Relaxed structures: AlCa on amorphous HfSiO4

The learned potential PET-MAD made the oxide and the electrode by melting and quenching. DFT then relaxed the atoms toward forces of 0.1 eV/Å.

A periodic stack of oxide and electrode (Al20Ca20Hf19O76Si19), relaxed in r2SCAN:
154
Lattice="10.5 0 0 0 10.5 0 0 0 25.9306" pbc="T T T"
O 1.101 0.368 0.164
O 6.347 1.867 0.304
Si 10.204 1.196 0.353
O 7.515 7.011 0.379
O 2.56 8.736 0.528
O 5.678 9.162 0.807
O 4.208 6.31 1.029
Hf 9.742 7.738 0.991
Si 6.819 8.168 1.345
O 10.461 5.93 1.36
Hf 5.676 0.604 1.56
O 8.176 9.037 1.613
O 3.604 0.729 1.74
O 9.966 1.213 1.938
O 5.94 4.547 2.035
Hf 1.985 9.864 1.98
O 3.317 3.986 2.181
Si 4.433 5.194 2.15
O 8.799 3.987 2.335
O 0.096 9.055 2.273
Si 9.733 5.253 2.636
O 7.373 0.946 2.724
O 6.417 7.599 2.819
Hf 7.067 3.161 2.861
O 5.281 2.076 3.031
O 8.791 6.578 3.015
Hf 3.363 2.263 3.084
Hf 9.043 10.377 3.131
O 2.708 8.758 3.472
O 1.805 0.91 3.737
O 4.318 5.816 3.667
O 0.209 5.012 3.903
Si 7.641 7.36 3.868
O 8.304 8.733 4.373
O 7.041 3.816 4.714
O 9.552 0.546 4.95
Si 2.563 8.469 5.04
O 7.143 6.466 5.109
O 3.456 2.074 5.167
Si 3.986 5.956 5.215
Si 2.26 0.955 5.327
O 1.171 7.683 5.422
O 3.807 7.532 5.581
Si 6.747 5.027 5.738
O 2.653 5.142 5.696
Hf 0.709 5.689 5.654
O 2.619 9.926 5.828
O 5.14 5.141 6.082
Ca 9.472 8.824 6.346
Hf 9.769 1.842 6.438
O 1.316 1.557 6.509
O 10.057 4.003 6.579
O 9.678 6.465 6.807
O 7.556 4.804 7.12
Ca 3.626 3.451 7.168
Si 9.142 5.066 7.503
Al 8.626 0.619 8.571
Ca 5.484 9.562 8.593
Ca 1.614 0.44 8.697
O 9.302 4.963 9.073
Al 4.726 1.926 9.715
Ca 7.363 3.906 9.882
Al 5.71 6.756 10.055
Al 3.916 4.655 10.296
Ca 0.661 5 10.42
Al 3.284 7.66 10.387
Ca 8.585 8.396 10.36
Al 6.94 0.7 10.822
Al 1.209 9.095 11.176
Al 3.567 10.471 11.164
Al 2.587 2.501 11.256
Ca 10.074 1.286 11.644
Al 5.714 8.963 11.795
Al 1.729 7.044 12.798
Al 8.358 3.696 12.991
Ca 5.013 5.773 13.025
Al 9.617 6.072 13.071
Al 7.544 7.625 13.274
Al 9.957 8.853 13.275
Ca 5.427 2.081 13.357
Al 7.73 10.346 13.394
Ca 1.598 4.111 13.849
Ca 2.256 10.049 14.131
Al 2.969 6.885 15.213
Al 0.364 7.302 15.332
Ca 9.614 1.881 15.383
Ca 5.544 8.592 15.355
Ca 7.629 5.54 15.665
Al 4.251 4.596 16.113
Al 2.293 2.086 16.242
Ca 8.662 9.129 16.357
O 7.082 7.502 16.847
Ca 1.363 5.115 17.322
Ca 5.034 2.028 17.906
Ca 1.676 8.973 17.867
Si 6.895 7.589 18.45
O 7.019 9.176 18.807
Ca 1.079 1.923 19.011
O 5.531 6.908 18.967
O 8.173 6.886 19.204
O 4.716 0.164 19.346
Hf 4.462 5.327 19.38
O 2.411 5.591 19.376
O 10.463 8.45 19.528
O 5.601 3.615 19.684
O 10.39 5.825 19.862
Si 9.538 7.191 19.981
O 2.164 9.792 20.101
Si 3.483 0.208 20.396
Si 1.281 5.242 20.521
Hf 6.459 10.001 20.498
O 1.137 3.632 20.61
O 2.917 1.696 20.665
O 6.703 1.469 20.913
O 0.222 1.094 20.991
Si 6.485 3.114 20.953
O 8.076 3.461 20.992
O 4.394 5.513 21.33
Hf 0.316 9.543 21.282
Hf 8.854 1.706 21.589
O 9.275 7.742 21.562
O 6.685 8.398 21.633
O 4.374 10.182 21.73
O 1.499 5.875 21.952
Hf 1.662 2.372 22.186
O 5.834 3.432 22.417
Si 7.905 7.899 22.541
O 1.225 8.444 22.713
O 10.204 2.803 23.006
O 2.931 3.462 23.095
O 2.397 0.623 23.221
Hf 4.284 4.879 23.171
O 7.829 6.442 23.222
Si 3.955 0.075 23.284
O 10.261 10.374 23.292
O 7.937 1.178 23.411
Hf 1.113 6.606 23.764
O 8.087 8.973 23.776
O 5.025 1.081 23.886
Si 8.818 10.398 24.005
O 5.349 6.666 24.213
O 3.731 9.262 24.201
Hf 6.403 2.445 24.303
O 2.888 5.877 24.344
Si 9.759 3.642 24.376
O 10.409 5.096 24.422
O 8.108 3.826 24.502
Hf 1.576 9.425 24.536
O 5.55 4.201 24.77
Hf 6.96 5.712 24.805
O 0.044 8.024 25.168
Hf 3.743 7.441 25.329
O 9.031 0.27 25.569
O 10.223 2.664 25.609

A periodic stack of oxide and electrode (Al20Ca20Hf19O76Si19), relaxed in r2SCAN:
154
Lattice="10.5 0 0 0 10.5 0 0 0 24.8969" pbc="T T T"
Hf 10.132 4.557 0.014
O 1.838 7.468 0.114
O 8.944 0.832 0.325
O 3.892 5.151 0.299
O 5.372 0.539 0.408
O 1.501 3.973 0.449
O 2.737 10.278 0.461
O 7.499 8.623 0.774
O 3.737 2.491 0.945
Si 3.006 4.015 1.015
Hf 5.64 9.089 0.974
Hf 1.279 9.2 1.185
Hf 8.622 7.151 1.347
Si 9.527 1.221 1.789
O 6.333 3.472 1.847
O 6.983 6.08 1.758
O 9.72 2.826 1.856
O 9.744 5.35 1.852
O 0.394 0.421 2.148
Hf 5.384 1.819 2.147
O 4.339 8.229 2.257
O 10.231 8.134 2.365
O 3.008 4.338 2.595
Si 6.601 4.839 2.712
O 6.168 10.336 2.668
O 8.46 0.755 2.907
O 2.184 9.46 3.179
Hf 9.683 4.094 3.491
Si 3.547 8.628 3.577
O 8.102 8.637 3.616
Si 7.472 10.179 3.614
O 7.827 4.569 3.731
O 5.363 5.173 3.716
O 1.956 2.272 3.807
Si 9.716 8.319 3.912
Si 2.349 3.822 3.96
O 5.351 1.973 4.079
Hf 1.165 0.539 4.298
O 1.02 4.708 4.281
O 3.063 7.361 4.489
O 4.443 9.56 4.568
O 9.896 6.944 4.711
O 10.255 9.567 4.773
O 7.272 0.07 5.167
O 3.394 4.087 5.158
Si 4.859 4.759 5.192
O 9.465 4.318 5.734
O 2.414 0.144 5.763
Hf 6.276 1.774 5.86
Al 9.278 2.479 6.041
O 5.874 3.81 6.011
Si 3.863 9.988 6.035
Hf 0.26 5.811 6.122
O 4.755 6.14 6.095
Si 3.431 7.103 6.056
O 2.169 6.351 6.742
Ca 8.915 9.741 6.744
O 4.911 0.457 6.809
O 3.72 8.529 6.81
Ca 7.459 5.034 7.037
Al 10.488 1.463 8.204
Al 9.59 6.865 8.444
Al 7.865 2.19 8.566
Al 9.971 4.125 8.82
Ca 5.645 0.035 9.002
Ca 2.17 6.261 9.093
Al 1.691 2.931 9.601
Al 7.441 7.765 9.556
Al 8.739 10.183 9.928
Ca 1.513 10.224 10.098
Al 5.198 6.496 10.549
Al 9.804 2.169 10.805
Al 3.988 8.669 10.811
Ca 4.377 3.336 10.885
Ca 7.743 4.831 10.905
Al 9.923 7.796 10.861
Al 0.42 4.67 11.418
Al 7.307 1.362 11.559
Ca 6.823 8.724 12.29
Al 1.528 2.223 12.354
Ca 2.169 7.148 12.504
Ca 10.063 10.245 12.937
Ca 3.997 0.141 13.308
Al 6.048 2.75 13.415
Ca 9.03 3.131 13.832
Ca 9.552 6.681 13.792
Ca 5.277 5.865 13.94
Al 3.548 3.104 13.995
Al 1.3 4.456 14.053
Al 7.339 0.578 14.42
Ca 1.335 1.668 15.611
Al 6.014 8.823 15.781
Ca 2.444 8.549 16.431
Ca 5.447 2.091 16.455
Ca 7.663 5.76 16.65
Ca 9.039 9.512 16.786
O 0.749 1.276 17.9
O 0.895 9.159 18.057
O 5.143 2.681 18.724
O 0.023 3.854 18.663
O 8.089 4.936 18.715
O 10.208 6.554 18.741
O 2.51 2.875 18.929
Ca 5.597 8.007 18.879
Si 0.534 0.01 19.038
Si 0.925 2.575 18.983
Si 9.614 5.122 19.236
O 9.421 10.083 19.215
Hf 6.206 4.333 19.407
Si 3.862 2.288 19.655
O 2.994 8.065 19.717
Hf 0.918 7.8 19.815
O 5.144 5.889 19.918
O 3.673 0.742 20.032
O 0.422 1.536 20.164
O 1.316 9.85 20.36
O 7.382 8.064 20.634
O 1.6 6.013 20.679
O 7.102 0.399 20.905
O 9.705 5.056 20.863
O 4.126 3.246 20.953
Hf 8.677 9.607 20.988
O 7.106 3.93 21.107
Hf 3.63 6.579 21.095
O 4.954 8.343 21.328
Hf 3.247 9.685 21.28
O 1.232 3.498 21.384
O 10.163 8.138 21.474
Si 0.673 4.98 21.574
Si 6.428 7.954 21.984
Hf 0.954 1.697 22.216
Si 6.501 0.352 22.4
O 9.607 0.388 22.427
O 2.412 7.918 22.395
Si 3.835 3.61 22.524
O 4.889 0.395 22.581
O 3.321 5.135 22.552
O 2.275 0.246 22.7
O 6.562 6.517 22.695
O 7.017 9.283 22.815
Hf 6.892 4.535 22.922
O 0.567 5.478 23.102
O 2.774 2.581 23.2
O 7.382 1.424 23.287
O 5.24 3.48 23.303
Hf 0.458 7.704 23.429
O 10.168 2.443 23.608
Si 8.97 1.288 23.685
O 8.324 4.152 24.14
Hf 3.518 6.766 24.067
Hf 3.692 1.01 24.255
O 4.824 8.162 24.335
O 0.072 9.265 24.506
O 9.524 6.665 24.553

A periodic stack of oxide and electrode (Al20Ca20Hf19O76Si19), relaxed in r2SCAN:
154
Lattice="10.5 0 0 0 10.5 0 0 0 24.6618" pbc="T T T"
O 5.045 9.393 0.02
Hf 7.457 1.748 0.267
Hf 0.187 2.205 0.445
O 2.886 5.447 0.436
Hf 9.669 6.448 0.618
Si 1.568 9.028 0.904
O 0.648 7.726 0.989
O 7.428 10.134 0.952
O 4.978 7.18 1.465
O 8.207 7.405 1.477
Si 4.55 8.739 1.454
O 9.128 1.742 1.609
O 2.974 8.838 1.731
O 0.699 10.236 1.687
O 1.61 2.538 1.816
Hf 3.857 5.709 2.037
O 10.153 5.139 2.088
O 6.947 2.713 2.162
O 4.149 3.541 2.187
O 5.466 9.39 2.616
Si 2.91 2.45 2.715
Hf 7.528 8.776 2.663
O 3.684 1.067 2.929
Si 5.675 3.411 2.853
O 5.907 5.062 2.954
Si 0.153 10.109 3.258
O 9.387 9.078 3.415
O 2.693 6.25 3.519
Hf 8.343 1.76 3.651
Si 9.947 5.127 3.67
O 7.176 0.19 3.828
O 10.147 0.979 3.943
O 8.368 5.098 3.993
O 7.073 7.34 4.125
O 1.394 9.507 4.085
Hf 5.102 0.379 4.176
O 5.516 2.576 4.211
O 2.594 3.097 4.173
Si 6.881 5.731 4.21
O 0.169 6.435 4.416
O 0.083 3.835 4.453
Si 1.78 6.429 4.831
O 4.003 9.331 4.797
Si 1.507 3.579 5.255
Si 2.478 9.283 5.261
O 7.929 2.489 5.417
O 6.175 5.04 5.457
Ca 9.117 7.994 5.604
O 2.095 7.729 5.738
O 1.974 5.098 5.776
O 5.035 0.961 6.192
Hf 6.079 3.19 6.279
O 1.408 2.583 6.498
O 2.274 10.319 6.475
O 4.179 3.387 6.918
Ca 9.509 2.167 7.083
Hf 3.279 1.594 7.181
Ca 5.728 9.781 7.857
Ca 3.209 5.146 7.97
Al 7.697 4.742 8.185
Al 8.838 9.773 8.249
Ca 1.462 9.34 8.347
Al 8.123 7.307 8.435
Al 5.76 6.342 9.303
Al 9.62 3.897 9.67
Al 3.567 0.799 9.871
Ca 6.539 2.58 10.185
Ca 0.059 6.753 10.409
Ca 10.072 1.046 10.73
Al 7.74 5.645 10.82
Ca 3.792 8.081 10.812
Ca 7.525 9 11.113
Ca 2.133 3.652 11.213
Al 4.926 5.147 11.556
Al 9.413 4.075 12.309
Al 5.248 0.318 12.413
Ca 2.086 0.353 12.812
Al 5.854 7.107 12.933
Al 1.513 7.9 12.858
Al 4.876 2.882 13.025
Al 8.81 6.903 13.164
Al 6.946 4.575 13.263
Al 9.86 9.381 13.267
Al 0.602 5.595 13.454
Ca 8.089 1.671 13.835
Al 0.702 2.918 13.9
Al 3.988 8.774 13.981
Ca 3.418 5.39 14.496
Ca 7.077 8.918 14.943
Ca 3.809 1.355 15.522
Al 5.987 3.612 15.544
Ca 9.243 4.727 15.765
Ca 1.187 8.245 15.776
O 1.606 6.195 16.746
Si 0.716 6.363 18.04
O 0.281 7.986 17.981
O 9.791 5.521 18.083
Ca 5.313 5.732 18.068
Ca 6.842 2.151 18.199
O 8.515 9.244 18.641
O 5.845 9.3 18.583
O 7.241 6.885 18.802
O 3.073 10.147 18.761
O 0.443 10.376 18.971
O 8.942 3.007 19.129
Si 10.077 8.999 19.07
O 6.603 4.278 19.195
Si 7.184 8.459 19.201
O 1.879 2.127 19.272
O 4.054 7.588 19.296
Si 4.337 9.195 19.279
Si 1.848 0.52 19.492
O 1.48 6.029 19.465
Hf 8.438 5.049 19.592
O 5.249 1.948 19.927
O 3.735 4.557 19.973
Hf 1.798 3.962 20.196
O 7.681 1.038 20.392
Si 8.706 2.256 20.548
O 10.127 8.267 20.49
O 7.017 8.604 20.817
O 4.479 9.778 20.787
Hf 5.5 3.688 20.923
O 10.378 4.725 20.927
Hf 3.693 6.537 21.027
O 1.813 0.307 21.183
O 10.055 1.731 21.25
O 5.606 5.785 21.259
Hf 5.907 0.717 21.364
O 7.949 3.518 21.379
O 8.431 6.132 21.353
Hf 0.462 6.735 21.449
O 2.211 7.954 21.52
O 1.783 2.848 21.897
O 2.187 5.412 21.899
Si 0.94 1.452 22.033
Hf 6.826 7.109 22.131
O 4.614 7.732 22.466
O 4.32 3.844 22.643
Hf 3.336 9.32 22.571
O 4.231 0.716 22.8
Hf 9.23 4.465 22.852
O 6.919 0.344 23.293
O 10.307 6.418 23.286
Si 4.56 2.285 23.364
O 0.628 1.065 23.55
Hf 2.447 4.216 23.606
O 7.24 8.214 23.712
O 8.792 2.719 23.888
O 0.463 3.955 24.098
O 2.071 9.351 24.078
O 3.131 2.501 24.247
Si 6.658 9.571 24.274
O 5.663 2.419 24.573

A periodic stack of oxide and electrode (Al20Ca20Hf19O76Si19), relaxed in r2SCAN:
154
Lattice="10.5 0 0 0 10.5 0 0 0 25.1765" pbc="T T T"
Si 0.093 1.863 0.101
O 8.907 1.692 0.247
O 0.674 0.345 0.318
O 1.897 5.297 0.281
O 9.726 6.682 0.565
Hf 4.598 1.655 0.703
O 3.475 10.245 0.913
O 8.364 4.203 1.111
O 6.417 2.303 1.268
O 0.632 2.736 1.348
Si 7.959 2.673 1.295
Hf 0.998 6.726 1.289
O 4.221 5.719 1.391
O 6.713 7.229 1.414
O 9.331 9.371 1.376
Hf 2.943 3.829 1.591
Si 0.275 9.976 1.648
O 1.494 8.836 1.936
Hf 8.478 6.025 2.017
Si 3.086 9.368 2.229
O 4.281 8.322 2.315
O 3.621 2.037 2.491
O 8.536 2.042 2.767
O 10.375 6.074 2.93
O 6.902 10.279 2.924
O 0.376 0.394 2.972
Si 4.092 5.966 3.006
O 1.661 3.831 3.329
O 2.508 6.442 3.263
Hf 6.058 8.399 3.325
Hf 0.219 2.498 3.421
O 4.111 4.368 3.371
O 7.851 4.941 3.627
O 8.028 7.672 3.586
Si 7.608 0.987 3.741
O 2.883 10.039 3.7
O 5.217 6.599 3.976
Hf 3.386 2.837 4.585
Hf 1.175 5.547 4.586
O 10.487 8.43 4.551
O 8.853 0.429 4.71
O 6.684 1.846 4.691
O 10.057 3.996 4.76
Si 9.038 7.804 4.844
O 1.385 1.71 4.854
O 5.119 9.2 4.894
Si 8.609 4.743 5.002
Hf 0.911 10.216 5.009
Si 3.812 10.086 5.14
O 4.092 1.118 5.45
O 9.133 6.284 5.526
O 2.382 4.303 5.693
O 4.885 3.534 5.84
O 8.307 8.723 6.025
O 2.535 9.582 6.066
O 7.814 4.027 6.188
Ca 4.484 5.729 6.155
Si 8.697 10.344 6.268
Hf 6.438 2.627 6.548
O 10.276 10.38 6.69
O 7.598 0.68 7.072
Ca 8.101 6.868 7.725
Ca 1.711 4.151 7.88
Ca 1.97 8.068 7.861
Al 5.052 7.541 8.762
Al 5.965 5.046 9.027
Ca 6.732 10.302 9.049
Al 0.163 6.163 9.674
Ca 10.457 0.461 9.925
Al 5.296 2.599 9.855
Al 8.412 4.741 9.888
Al 8.981 8.207 10.247
Al 2.659 2.62 10.621
Al 0.07 3.42 10.696
Al 7.882 2.229 10.828
Ca 3.436 5.714 10.813
Al 6.605 7.097 10.87
Al 0.967 8.276 11.214
Ca 3.78 9.467 11.45
Al 6.413 4.363 11.694
Al 1.432 1.399 12.55
Ca 9.346 6.185 12.552
Ca 7.768 9.865 12.686
Al 1.434 4.187 12.795
Ca 4.642 2.122 13.254
Al 1.934 6.946 13.287
Ca 9.24 2.658 13.822
Al 3.553 4.985 14.117
Ca 6.012 6.791 14.132
Ca 1.131 9.639 14.595
Al 4.401 9.639 14.835
Al 1.94 2.705 14.974
Al 3.269 7.242 15.588
Ca 0.604 5.622 15.837
Al 3.358 1.048 16.501
Ca 6.634 0.743 16.588
Ca 4.13 4.222 16.957
Ca 0.288 1.597 17.526
Ca 3.148 9 18.331
Si 0.288 7.029 18.534
O 9.224 7.849 18.466
O 7.648 9.955 18.88
O 1.357 2.98 18.99
O 4.392 3.376 19.05
O 10.278 10.357 19.033
O 6.393 1.632 19.148
Si 9.093 9.274 19.223
O 1.22 8.066 19.506
Hf 2.957 1.967 19.745
Ca 7.956 5.847 19.704
O 10.216 5.835 19.671
Si 6.584 0.172 19.892
O 5.281 9.624 19.874
Si 5.63 2.884 19.963
O 2.495 0.065 20.053
Hf 0.85 4.333 20.327
O 2.557 5.364 20.497
O 6.545 4.072 20.574
O 9.297 8.886 20.815
Hf 0.898 9.698 20.8
O 4.164 7.439 20.893
O 4.768 2.014 21.09
Si 5.299 8.593 21.188
O 6.758 7.95 21.308
O 6.986 0.383 21.421
O 2.009 2.746 21.518
Si 3.492 6.097 21.538
O 10.116 3.437 21.597
O 0.276 0.783 21.806
Si 0.585 2.287 22.232
O 8.055 5.891 22.169
O 4.578 5.197 22.351
Hf 8.53 7.911 22.473
O 2.041 8.998 22.538
O 4.836 9.473 22.479
Hf 6.565 4.681 22.616
O 10.48 7.294 22.74
Hf 5.714 1.121 22.829
O 2.564 6.45 22.891
O 6.599 2.841 23.216
Si 1.429 7.632 23.25
O 9.053 9.653 23.444
O 3.922 0.887 23.911
O 0.567 2.427 23.864
Hf 3.521 9.433 24.077
O 7.306 8.08 24.261
O 6.064 5.705 24.426
O 6.364 0.324 24.614
Hf 3.809 5.386 24.58
O 4.662 7.805 24.704
O 1.822 7.982 24.784
O 4.102 3.45 24.962
Si 6.158 7.213 25.041
Hf 8.091 9.915 25.012

A periodic stack of oxide and electrode (Al20Ca20Hf19O76Si19), relaxed in r2SCAN:
154
Lattice="10.5 0 0 0 10.5 0 0 0 26.3091" pbc="T T T"
O 9.816 7.167 0.1
Hf 8.001 5.449 0.272
O 9.544 2.179 0.434
O 6.566 4.118 0.531
O 3.901 7.921 0.518
O 0.967 9.507 0.452
Si 5.266 3.223 0.866
O 3.855 4.136 1.081
O 8.905 9.945 1.441
Hf 0.542 6.219 1.662
O 7.082 6.713 1.685
O 2.668 6.085 1.896
Hf 7.351 8.693 1.866
O 5.566 9.444 1.921
O 9.315 5.207 2.031
Si 4.181 8.583 2.033
Si 1.279 9.527 2.053
Hf 9.413 1.314 2.163
O 5.368 2.449 2.256
O 1.265 4.082 2.334
Si 2.833 4.522 2.377
O 2.853 9.441 2.373
O 0.47 8.197 2.573
O 0.639 0.319 2.804
O 7.618 1.406 2.922
O 4.494 7.491 3.166
Si 6.479 2.433 3.458
O 7.057 3.957 3.596
O 8.278 7.994 3.593
Hf 7.373 5.925 3.729
O 0.75 6.171 3.742
O 10.015 2.364 3.806
O 3.498 4.172 3.793
Hf 10.376 4.338 3.986
Hf 10.105 7.626 4.51
O 5.789 1.867 4.797
O 9.045 5.699 4.809
Hf 0.691 1.099 5.062
O 6.178 6.463 5.12
Hf 4.359 7.272 5.165
O 2.603 1.326 5.329
O 1.302 3.926 5.283
Si 2.865 4.388 5.339
O 3.444 9.076 5.299
O 0.223 9.561 5.37
O 3 5.962 5.592
Hf 4.348 1.654 6.106
O 3.782 3.582 6.408
O 0.064 7.399 6.476
O 10.372 1.629 6.631
Si 3.48 9.205 6.916
Si 0.263 8.994 7.019
O 4.46 7.916 7.219
O 4.284 0.044 7.407
O 1.924 9.166 7.517
Ca 10.012 6.192 8.378
Ca 9.612 2.131 8.574
Ca 4.517 3.816 8.788
Ca 6.005 7.351 8.756
Al 8.861 9.229 8.764
Ca 5.84 0.482 9.198
Al 1.586 4.143 9.723
Ca 1.279 9.091 9.891
Al 3.139 6.214 10.044
Al 7.431 4.747 10.054
Al 9.821 4.45 10.94
Al 9.136 0.122 11.001
Al 1.054 6.446 11.633
Ca 8.661 7.466 11.684
Ca 1.407 1.616 11.769
Ca 4.099 8.638 11.901
Al 2.708 4.415 12.096
Al 6.826 10.046 12.164
Al 4.58 1.4 12.395
Ca 7.587 2.602 12.374
Ca 5.584 5.47 12.622
Al 1.341 8.743 13.211
Al 2.509 6.366 14.086
Ca 9.476 10.437 14.106
Ca 10.42 4.142 14.223
Al 6.688 8.286 14.183
Al 2.825 0.249 14.291
Al 7.944 6.076 14.622
Ca 3.625 3.322 14.843
Al 10.258 7.278 14.769
Al 4.106 8.408 14.837
Ca 5.842 0.618 15.287
Al 6.895 3.817 15.324
Al 8.652 2.028 16.278
Al 1.751 5.395 16.595
Ca 5.041 6.174 16.637
Ca 1.764 8.631 16.674
Ca 8.371 8.848 16.887
Ca 1.188 2.249 17.421
Ca 8.945 5.225 17.558
O 8.284 7.288 18.552
O 9.944 9.264 18.996
Hf 2.824 4.989 19.054
O 4.776 5.579 19.055
O 2.72 3.008 19.414
O 7.683 4.385 19.421
O 1.104 1.085 19.724
Si 9.097 8.035 19.697
Hf 9.854 0.341 20.287
O 3.723 0.656 20.281
Si 2.492 1.7 20.333
O 8.84 2.035 20.478
Hf 6.142 5.364 20.454
O 1.688 5.684 20.498
Si 8.527 3.602 20.566
O 9.972 7.083 20.643
O 8.239 9.091 20.747
O 9.879 4.423 20.867
O 7.013 6.938 21.127
Si 0.251 5.77 21.201
O 5.664 9.165 21.546
Si 7.082 8.419 21.735
O 7.348 3.85 21.766
Hf 4.772 0.319 21.924
O 6.334 1.442 21.9
O 2.439 1.945 21.968
O 4.897 5.348 21.987
O 10.471 10.241 22.025
Si 6.736 2.714 22.816
O 0.337 5.884 22.805
O 2.827 4.241 23.101
Si 2.083 2.825 23.301
Si 4.401 4.617 23.327
O 7.521 8.441 23.295
O 5.331 3.264 23.398
O 0.508 2.919 23.531
Si 0.44 9.849 23.509
O 2.042 9.781 23.64
O 4.49 0.417 23.915
O 7.845 2.399 23.927
O 10.355 8.404 24.135
O 5.229 8.304 24.529
O 10.112 0.314 24.601
O 2.707 2.187 24.653
Hf 0.361 6.409 24.665
Si 6.798 7.995 24.711
Hf 9.559 2.683 24.841
O 4.465 5.331 24.766
O 2.294 7.282 24.834
Hf 3.427 9.033 24.961
O 7.184 6.478 25.092
Si 3.934 1.297 25.2
O 9.395 4.678 25.225
O 5.014 2.222 25.944
O 7.541 8.854 25.936
Hf 9.659 9.276 25.949
O 3.451 0.104 26.157
O 1.355 5.399 26.151
Hf 3.278 6.066 26.16

A periodic stack of oxide and electrode (Al20Ca20Hf19O76Si19), relaxed in r2SCAN:
154
Lattice="10.5 0 0 0 10.5 0 0 0 25.0524" pbc="T T T"
O 5.124 3.951 0.012
Si 3.532 4.257 0.142
O 7.165 5.473 0.139
Si 6.278 6.854 0.104
O 3.063 8.441 0.175
Si 2.714 10.026 0.201
Si 6.718 3.911 0.287
O 3.032 5.804 0.328
O 7.207 8.092 0.496
O 10.427 6.143 0.812
O 6.567 0.357 0.862
Si 10.187 10.415 0.872
O 3.853 0.363 0.953
Si 3.488 7.158 1.128
O 1.342 10.364 1.096
O 5.096 6.904 1.22
O 3.124 3.497 1.512
O 9.463 9.153 1.529
O 7.269 3.302 1.659
Si 5.2 0.442 1.834
O 9.86 1.178 1.827
Hf 7.561 9.235 2.078
O 0.191 3.361 2.314
Hf 0.157 5.297 2.613
O 2.833 7.409 2.553
O 5.426 9.514 2.637
Hf 8.719 2.7 2.814
O 5.087 1.613 2.877
Si 3.121 3.827 3.09
Hf 0.995 1.313 3.179
O 7.869 0.504 3.273
O 2.102 5.05 3.357
O 8.952 4.637 3.575
O 2.574 2.416 3.756
O 7.347 8.174 3.77
O 4.471 4.04 3.941
O 0.372 6.614 4.217
O 1.139 10.296 4.275
O 10.13 2.022 4.523
Hf 2.674 6.868 4.54
O 4.833 6.855 4.461
O 7.527 2.622 4.592
Hf 5.213 8.79 4.563
Si 7.391 0.972 4.742
Hf 4.465 2.002 4.829
O 3.315 8.826 5.011
O 5.908 0.446 5.135
Si 7.646 7.625 5.292
O 7.304 6.04 5.379
Hf 8.578 4.387 5.625
Si 10.421 7.003 5.747
O 9.151 8.015 5.705
Hf 5.271 5.149 5.827
O 8.424 0.576 5.936
O 3.261 0.912 5.909
O 3.241 5.604 5.978
Si 9.761 1.53 6.079
O 6.504 8.422 6.135
O 5.172 3.152 6.242
O 1.319 7.696 6.208
Hf 2.006 9.98 6.167
O 9.907 5.695 6.592
O 0.474 0.796 6.816
O 9.26 2.884 6.839
Ca 6.751 2.523 7.766
Ca 2.518 6.267 8.001
Ca 6.008 8.441 8.423
Ca 1.157 1.614 8.914
Al 5.368 5.352 8.904
Al 2.9 9.361 8.941
Ca 9.301 5.298 9.097
Al 7.461 0.164 10.097
Al 0.865 7.982 10.19
Al 3.318 4.037 10.264
Al 8.728 8.194 10.284
Al 8.873 2.389 10.44
Al 6.67 3.779 10.675
Ca 4.61 1.103 10.884
Al 6.823 6.471 10.873
Al 1.957 10.166 11.241
Ca 3.788 7.364 11.257
Al 9.83 10.458 11.322
Al 1.343 5.486 11.421
Ca 1.093 2.459 12.297
Al 7.344 1.694 12.551
Ca 8.804 4.929 12.725
Ca 7.201 8.971 12.89
Ca 4.844 3.99 13.264
Ca 0.509 8.267 13.261
Al 2.796 0.074 13.803
Al 9.364 0.38 13.931
Al 5.374 0.719 14.153
Ca 1.491 5.127 14.97
Ca 4.478 7.687 15.095
Al 0.711 1.421 15.392
Ca 7.893 2.172 15.866
Al 1.803 9.33 16.077
Al 6.199 10.011 16.342
Ca 9.115 8.587 16.401
Ca 3.584 1.688 16.682
Hf 0.441 3.107 17.651
Al 3.853 9.049 17.745
O 9.21 4.203 17.859
O 9.155 7.016 18.378
Ca 2.608 6.029 18.513
O 2.226 2.256 18.645
O 10.155 1.565 18.759
Si 8.63 5.395 18.753
O 7.023 5.415 18.908
Ca 1.405 0.031 19.129
Ca 6.458 9.133 19.292
O 3.854 4.188 19.452
O 7.807 0.791 19.762
Si 9.742 7.172 19.949
O 6.015 2.759 19.993
Si 2.819 3.025 19.964
Si 9.295 1.434 20.105
Hf 5.704 4.71 20.212
O 0.823 7.46 20.162
O 9.325 5.618 20.277
Si 6.564 1.416 20.632
O 5.527 0.182 20.745
O 8.823 8.274 20.732
O 9.123 2.88 20.8
O 1.677 3.881 20.76
O 10.056 0.342 21.022
O 3.335 1.887 21.04
O 4.536 6.083 21.292
O 1.951 9.889 21.374
O 6.461 7.878 21.462
O 6.871 4.719 21.822
Hf 3.841 0.157 21.926
Hf 1.926 7.856 21.85
O 7.204 1.766 22.107
Si 7.933 8.24 22.138
Si 5.114 7.276 22.195
O 3.925 8.419 22.216
Hf 8.288 3.625 22.429
Hf 1.262 3.929 22.673
Hf 0.49 0.191 22.778
O 1.442 6.112 22.815
O 0.514 2.135 22.923
O 7.748 9.663 22.852
O 8.544 7.135 23.118
O 0.523 8.456 23.145
O 9.872 4.666 23.246
O 5.139 0.462 23.43
O 5.546 6.954 23.71
O 2.431 0.07 23.751
Hf 6.96 0.689 23.849
O 2.772 3.696 23.906
Hf 10.268 6.585 23.949
O 7.424 2.909 24.227
O 9.733 0.191 24.414
